Relaxed structures: P63/mcm Y5Si3(0001) on Im-3m V(111)

1 cell of Y5Si3(0001) on 4 of V(111), with [2-1-10] along [10-1]; the film is strained by −0.1% and −0.1% in the plane and +0.1% along its normal. The learned potential PET-MAD placed the film on the substrate, for up to three pairs of terminations. DFT then relaxed up to 6 Å on each side of the interface, with the rest of the substrate held and the rest of the film rigid, and the same atoms of each slab alone.

The interface (12 Si, 56 V and 20 Y atoms), relaxed in r2SCAN+rVV10:
88
Lattice="8.4256 0 0 -4.2128 7.2968 0 0 0 38.4" pbc="T T F"
V 0.008 2.427 7.458
V 4.221 2.427 7.458
V -2.098 6.075 7.458
V 2.114 6.075 7.458
V -2.098 3.641 8.243
V 2.115 3.641 8.243
V -4.204 7.29 8.243
V 0.008 7.29 8.243
V 2.112 1.209 8.824
V 6.325 1.209 8.824
V 0.006 4.857 8.824
V 4.219 4.857 8.824
V 0.004 2.43 9.761
V 4.217 2.43 9.761
V -2.102 6.078 9.761
V 2.111 6.078 9.761
V -2.103 3.646 10.638
V 2.109 3.646 10.638
V -4.21 7.295 10.638
V 0.003 7.295 10.638
V 2.107 1.215 11.509
V 6.32 1.215 11.509
V 0.001 4.863 11.509
V 4.214 4.863 11.509
V 0 2.432 12.35
V 4.213 2.432 12.35
V -2.106 6.081 12.35
V 2.106 6.081 12.35
V 0.003 0.011 13.156
V 2.049 3.682 13.171
V 6.283 3.653 13.154
V 0.004 7.27 13.167
V 2.078 1.247 14.018
V 6.295 1.218 13.981
V 4.141 4.935 14.034
V -0.069 4.872 14.061
V 4.126 2.454 14.807
V -0.039 2.453 14.89
V -2.107 6.098 14.915
V 2.081 6.121 14.928
V 0.066 0.039 15.72
V 6.226 3.659 15.688
V 1.986 3.746 15.773
V 0.012 7.267 15.751
V 6.327 1.176 16.549
V 2.157 1.283 16.652
V 4.098 5.029 16.694
V -0.077 4.86 16.778
V 4.083 2.486 17.175
V -0.117 2.436 17.447
V -2.055 5.997 17.524
V 2.171 6.189 17.588
V 5.878 3.445 17.962
V 4.356 0.03 18.185
V 0.429 0.224 18.171
V 1.932 3.74 18.209
Si 6.671 1.096 19.16
Si -1.661 6.858 19.923
Y -0.931 4.06 19.986
Y 4.24 5.413 19.992
Y 4.078 2.165 20.253
Si 1.875 3.938 20.676
Y 0.708 1.378 21.177
Y 1.174 6.618 21.218
Si 0.266 4.013 22.824
Y -2.065 5.835 22.999
Si 3.639 1.124 23.093
Si 3.59 6.889 23.067
Y 6.302 2.276 23.18
Y 3.223 4.003 23.215
Y 1.048 1.564 24.611
Y 1.047 6.429 24.612
Si 6.918 1.131 26.22
Y 4.232 2.214 26.198
Y -1.11 3.994 26.202
Si 1.952 3.996 26.218
Y 4.229 5.779 26.197
Si -1.508 6.861 26.224
Y 1.054 1.564 27.802
Y 1.042 6.426 27.797
Y 6.28 2.214 29.321
Y 3.208 4 29.323
Y -2.142 5.777 29.317
Si 3.57 1.066 29.443
Si 3.57 6.924 29.438
Si 0.215 3.995 29.451
Y 1.048 1.558 30.961
Y 1.049 6.434 30.962

The strained slab of P63/mcm Y5Si3(0001) alone (12 Si and 20 Y atoms), relaxed in r2SCAN+rVV10:
32
Lattice="8.4256 0 0 -4.2128 7.2968 0 0 0 24" pbc="T T F"
Y 4.192 2.037 6.488
Y -0.872 3.984 6.491
Y 4.197 5.921 6.492
Si 6.901 1.226 6.565
Si 2.136 3.977 6.565
Si -1.52 6.736 6.606
Y 1.091 1.556 7.808
Y 1.114 6.407 7.808
Si 3.649 1.095 9.529
Y 6.345 2.188 9.522
Y 3.247 3.977 9.523
Y -2.074 5.775 9.543
Si 0.218 3.988 9.551
Si 3.656 6.867 9.55
Y 1.103 1.551 11.128
Y 1.103 6.416 11.13
Si 6.974 1.118 12.737
Y 4.288 2.2 12.716
Y -1.054 3.981 12.719
Si 2.008 3.983 12.735
Y 4.284 5.766 12.714
Si -1.453 6.847 12.741
Y 1.11 1.551 14.319
Y 1.098 6.412 14.315
Y 6.336 2.2 15.838
Y 3.264 3.987 15.841
Y -2.087 5.763 15.834
Si 3.626 1.053 15.96
Si 0.271 3.981 15.968
Si 3.625 6.911 15.956
Y 1.103 1.544 17.479
Y 1.104 6.42 17.479

The interface (12 Si, 56 V and 20 Y atoms), relaxed in r2SCAN+rVV10:
88
Lattice="8.4256 0 0 -4.2128 7.2968 0 0 0 36" pbc="T T F"
V 0.008 2.427 6.557
V 4.221 2.427 6.557
V -2.098 6.075 6.557
V 2.114 6.075 6.557
V -2.098 3.641 7.343
V 2.115 3.641 7.343
V -4.204 7.29 7.343
V 0.008 7.29 7.343
V 2.112 1.209 7.923
V 6.325 1.209 7.923
V 0.006 4.857 7.923
V 4.219 4.857 7.923
V 0.004 2.43 8.86
V 4.217 2.43 8.86
V -2.102 6.078 8.86
V 2.111 6.078 8.86
V -2.103 3.646 9.738
V 2.109 3.646 9.738
V -4.21 7.295 9.738
V 0.003 7.295 9.738
V 2.107 1.215 10.608
V 6.32 1.215 10.608
V 0.001 4.863 10.608
V 4.214 4.863 10.608
V 0 2.432 11.45
V 4.213 2.432 11.45
V -2.106 6.081 11.45
V 2.106 6.081 11.45
V 8.399 0 12.249
V 2.095 3.666 12.29
V 6.285 3.682 12.286
V -0.011 7.295 12.254
V 2.038 1.233 13.112
V 6.276 1.241 13.091
V -0.011 4.862 13.124
V 4.126 4.901 13.141
V -2.175 6.047 13.905
V -0.07 2.468 13.974
V 4.133 2.495 14.005
V 2.063 6.087 13.99
V 4.165 0.041 14.758
V 4.122 7.286 14.845
V 6.235 3.672 14.879
V 2.064 3.688 14.983
V 2.017 1.17 15.59
V 6.26 1.279 15.62
V -0.003 4.882 15.725
V 4.157 4.946 15.844
V -0.045 2.331 16.407
V 4.062 2.484 16.4
V -2.207 6.141 16.477
V 2.153 6.232 16.575
V 0.016 7.111 17.106
V -1.708 4.113 17.335
V 4.171 7.285 17.467
V 2.358 1.041 17.908
Y 1.486 3.895 18.241
Y 5.826 1.803 18.491
Si 2.325 6.56 19.438
Y 4.696 4.893 19.573
Si 3.174 2.216 20.093
Si -1.041 3.753 20.095
Y -0.652 6.588 20.063
Y 0.432 1.157 20.318
Y 5.635 1.782 21.645
Y 1.645 4.34 21.559
Y -1.676 4.875 23.13
Si -0.158 2.245 23.209
Si 0.65 6.645 23.223
Y 2.55 1.173 23.277
Si 4.064 3.778 23.305
Y 3.705 6.646 23.381
Y 1.52 4.232 24.849
Y 5.733 1.8 24.851
Y 0.478 1.175 26.416
Si 3.17 2.221 26.441
Si -1.042 3.811 26.438
Y 4.69 4.859 26.417
Y -0.606 6.664 26.417
Si 2.438 6.665 26.437
Y 5.734 1.798 28.12
Y 1.519 4.231 28.121
Si -0.058 2.099 29.369
Si 4.155 3.929 29.365
Si 0.462 6.663 29.37
Y 2.652 1.33 29.454
Y -1.561 4.705 29.457
Y 3.467 6.663 29.454

The strained slab of P63/mcm Y5Si3(0001) alone (12 Si and 20 Y atoms), relaxed in r2SCAN+rVV10:
32
Lattice="8.4256 0 0 -4.2128 7.2968 0 0 0 24" pbc="T T F"
Y 5.806 1.768 6.48
Y 1.53 4.219 6.481
Si 3.236 2.248 7.903
Si -0.972 3.751 7.93
Si 2.425 6.653 7.914
Y 0.503 1.2 8.276
Y 4.707 4.795 8.299
Y -0.519 6.655 8.27
Y 5.779 1.786 9.636
Y 1.573 4.236 9.635
Si -0.09 2.217 11.223
Si 4.133 3.798 11.243
Si 0.661 6.648 11.232
Y 2.606 1.154 11.315
Y -1.608 4.853 11.325
Y 3.707 6.652 11.331
Y 5.776 1.778 12.861
Y 1.563 4.209 12.86
Y 0.521 1.152 14.426
Si -0.999 3.789 14.448
Y 4.733 4.836 14.428
Y -0.563 6.642 14.428
Si 2.482 6.642 14.447
Si 3.213 2.199 14.451
Y 5.777 1.776 16.131
Y 1.562 4.209 16.131
Si -0.015 2.076 17.379
Si 4.198 3.906 17.375
Si 0.504 6.641 17.381
Y 2.695 1.308 17.464
Y -1.518 4.683 17.467
Y 3.51 6.64 17.465

The interface (12 Si, 56 V and 20 Y atoms), relaxed in r2SCAN+rVV10:
88
Lattice="8.4256 0 0 -4.2128 7.2968 0 0 0 38.4" pbc="T T F"
V 0.008 2.427 7.281
V 4.221 2.427 7.281
V -2.098 6.075 7.281
V 2.114 6.075 7.281
V -2.098 3.641 8.066
V 2.115 3.641 8.066
V -4.204 7.29 8.066
V 0.008 7.29 8.066
V 2.112 1.209 8.647
V 6.325 1.209 8.647
V 0.006 4.857 8.647
V 4.219 4.857 8.647
V 0.004 2.43 9.584
V 4.217 2.43 9.584
V -2.102 6.078 9.584
V 2.111 6.078 9.584
V -2.103 3.646 10.461
V 2.109 3.646 10.461
V -4.21 7.295 10.461
V 0.003 7.295 10.461
V 2.107 1.215 11.332
V 6.32 1.215 11.332
V 0.001 4.863 11.332
V 4.214 4.863 11.332
V 0 2.432 12.173
V 4.213 2.432 12.173
V -2.106 6.081 12.173
V 2.106 6.081 12.173
V -0.003 0.038 12.986
V 2.094 3.657 13.012
V 6.268 3.674 12.977
V -0.016 7.278 12.989
V 6.272 1.248 13.842
V 2.083 1.264 13.846
V -0.039 4.864 13.842
V 4.134 4.901 13.838
V -2.158 6.115 14.628
V -0.027 2.53 14.722
V 4.094 2.454 14.722
V 2.091 6.069 14.725
V -0.013 0.108 15.496
V 6.178 3.704 15.497
V -0.025 7.25 15.502
V 2.059 3.679 15.712
V 6.237 1.264 16.206
V 2.147 1.27 16.505
V -0.102 4.819 16.505
V 4.088 4.973 16.496
V -2.177 6.118 17.222
V 4.074 2.334 17.319
V -0.114 2.632 17.293
V 2.21 6.081 17.298
V 0.352 0.396 17.857
V 5.77 3.88 17.872
V 0.029 6.81 17.869
V 2.071 3.653 18.435
Y 6.279 1.246 18.938
Si 1.306 5.976 19.95
Si 0.46 1.857 19.96
Si 4.46 3.189 19.978
Y 3.048 0.621 20.196
Y -1.056 4.368 20.169
Y 4.24 6.035 20.152
Y 2.068 3.682 21.656
Y 6.327 1.219 21.791
Si 3.732 1.67 23.304
Si -0.461 3.231 23.334
Y 5.257 4.312 23.336
Si 2.98 6.094 23.322
Y 1.069 0.591 23.356
Y -0.068 6.095 23.353
Y 6.299 1.236 24.915
Y 2.086 3.669 24.916
Y 3.118 0.595 26.471
Si 0.41 1.642 26.523
Si 4.681 3.231 26.523
Y -1.092 4.313 26.469
Si 1.17 6.138 26.525
Y 4.234 6.098 26.47
Y 2.087 3.669 27.988
Y 6.301 1.234 28.232
Y 0.976 0.598 29.488
Y 5.3 4.241 29.491
Y -0.014 6.167 29.489
Si 3.624 1.733 29.628
Si -0.354 3.305 29.635
Si 2.997 5.963 29.632
Y 2.086 3.667 31.094

The strained slab of P63/mcm Y5Si3(0001) alone (12 Si and 20 Y atoms), relaxed in r2SCAN+rVV10:
32
Lattice="8.4256 0 0 -4.2128 7.2968 0 0 0 25.6" pbc="T T F"
Y 6.307 1.203 6.565
Si 0.331 1.56 8.032
Si 4.771 3.161 8.004
Si 1.17 6.198 8.038
Y 3.111 0.66 8.235
Y -0.997 4.253 8.219
Y 4.156 6.007 8.225
Y 2.085 3.64 9.488
Y 6.299 1.214 9.705
Y 1.042 0.569 11.241
Si 3.709 1.645 11.194
Si -0.444 3.215 11.19
Y 5.262 4.271 11.243
Y -0.053 6.076 11.244
Si 2.984 6.054 11.183
Y 6.297 1.211 12.802
Y 2.084 3.644 12.803
Y 3.116 0.57 14.358
Si 0.408 1.617 14.41
Si 4.679 3.206 14.411
Y -1.093 4.288 14.356
Si 1.168 6.113 14.412
Y 4.232 6.073 14.358
Y 2.085 3.644 15.875
Y 6.299 1.209 16.119
Y 0.974 0.573 17.376
Y 5.298 4.216 17.378
Y -0.016 6.142 17.376
Si 3.622 1.708 17.516
Si -0.355 3.28 17.522
Si 2.995 5.937 17.519
Y 2.084 3.642 18.982
